Relaxed point defects in V4AlC3 (P63/mmc)

Each is one defect in a periodic cell, named by the atoms that it adds and removes. Nearby atoms may have rearranged, and its site needn't be the most stable one. Unless it was free, the lattice is the bulk crystal's, which may come from another functional.

Br in place of one C atom (Al18BrC53V72), relaxed in r2SCAN:
144
Lattice="-8.7199 0 0 4.3599 -7.5516 0 0 0 22.7133" pbc="T T T"
C -2.901 -5.024 0
C 2.901 -5.024 0
C -4.36 -2.517 0.006
C -1.459 -2.527 0
C 1.459 -2.527 0
C -5.801 0 0
C -2.918 0 0
Br 0 0 0
V -1.457 -5.876 1.231
V 1.457 -5.876 1.231
V -5.822 -3.362 1.246
V -2.898 -3.362 1.246
V 0 -3.351 1.231
V -4.36 -0.829 1.246
V -4.36 -5.668 1.394
V -7.088 -0.942 1.394
V -1.631 -0.942 1.394
C -2.904 -6.711 2.472
C 0 -6.709 2.464
C 2.904 -6.711 2.472
C -1.451 -4.197 2.464
C 1.451 -4.197 2.464
C -4.36 -4.138 2.541
C -5.764 -1.707 2.541
C -2.956 -1.707 2.541
C 0 -1.681 2.472
V 0 -5.034 3.517
V 0 0 3.527
V -1.446 -7.529 3.554
V 1.446 -7.529 3.554
V -2.883 -5.039 3.554
V 2.883 -5.039 3.554
V -4.36 -2.517 3.566
V -1.438 -2.535 3.554
V 1.438 -2.535 3.554
Al -4.36 -5.878 5.701
Al -1.444 -5.868 5.709
Al 1.444 -5.868 5.709
Al -5.823 -3.362 5.714
Al -2.897 -3.362 5.714
Al 0 -3.367 5.709
Al -7.27 -0.837 5.701
Al -4.36 -0.828 5.714
Al -1.45 -0.837 5.701
V -1.454 -7.551 7.86
V 1.454 -7.551 7.86
V -2.906 -5.036 7.86
V 0 -5.034 7.862
V 2.906 -5.036 7.86
V -4.36 -2.517 7.858
V -1.452 -2.517 7.86
V 1.452 -2.517 7.86
V 0 0 7.859
C -2.907 -6.713 8.918
C 0 -6.713 8.918
C 2.907 -6.713 8.918
C -4.36 -4.196 8.917
C -1.453 -4.195 8.918
C 1.453 -4.195 8.918
C -5.813 -1.678 8.917
C -2.906 -1.678 8.917
C 0 -1.678 8.918
V -4.36 -5.874 10.128
V -1.453 -5.874 10.128
V 1.453 -5.874 10.128
V -5.813 -3.356 10.128
V -2.907 -3.356 10.128
V 0 -3.356 10.128
V -7.267 -0.839 10.128
V -4.36 -0.839 10.128
V -1.453 -0.839 10.128
C -2.907 -5.034 11.357
C 0 -5.034 11.357
C 2.907 -5.034 11.357
C -4.36 -2.517 11.356
C -1.453 -2.517 11.357
C 1.453 -2.517 11.357
C -5.813 0 11.357
C -2.907 0 11.357
C 0 0 11.357
V -2.907 -6.713 12.586
V 0 -6.712 12.586
V 2.907 -6.713 12.586
V -4.36 -4.195 12.585
V -1.453 -4.195 12.586
V 1.453 -4.195 12.586
V -5.813 -1.678 12.585
V -2.907 -1.678 12.585
V 0 -1.678 12.586
C -4.36 -5.874 13.796
C -1.454 -5.874 13.797
C 1.454 -5.874 13.797
C -5.813 -3.356 13.796
C -2.906 -3.356 13.796
C 0 -3.356 13.797
C -7.267 -0.839 13.796
C -4.36 -0.839 13.796
C -1.453 -0.839 13.796
V -5.812 -5.035 14.853
V -2.908 -5.035 14.853
V 0 -5.034 14.856
V -7.266 -2.516 14.853
V -4.36 -2.517 14.851
V -1.454 -2.516 14.853
V -5.814 -0.001 14.853
V -2.906 -0.001 14.853
V 0 0 14.855
Al -2.91 -6.715 17.012
Al 0 -6.724 17
Al 2.91 -6.715 17.012
Al -4.36 -4.185 17.004
Al -1.463 -4.19 17
Al 1.463 -4.19 17
Al -5.804 -1.683 17.004
Al -2.916 -1.683 17.004
Al 0 -1.674 17.012
V 0 -5.034 19.148
V -5.798 -5.017 19.16
V -2.922 -5.017 19.16
V -7.243 -2.513 19.16
V -4.36 -2.517 19.197
V -1.477 -2.513 19.16
V -5.806 -0.023 19.16
V -2.914 -0.023 19.16
V 0 0 19.186
C -4.36 -5.871 20.241
C -1.404 -5.845 20.172
C 1.404 -5.845 20.172
C -5.811 -3.355 20.249
C -2.909 -3.355 20.249
C 0 -3.413 20.172
C -7.264 -0.841 20.241
C -4.36 -0.842 20.249
C -1.456 -0.841 20.241
V -2.728 -6.61 21.319
V 2.728 -6.61 21.319
V 0 -1.884 21.319
V 0 -6.723 21.467
V -4.36 -4.2 21.482
V -1.462 -4.19 21.467
V 1.462 -4.19 21.467
V -5.817 -1.676 21.482
V -2.902 -1.676 21.482
C 0 -5.034 22.707
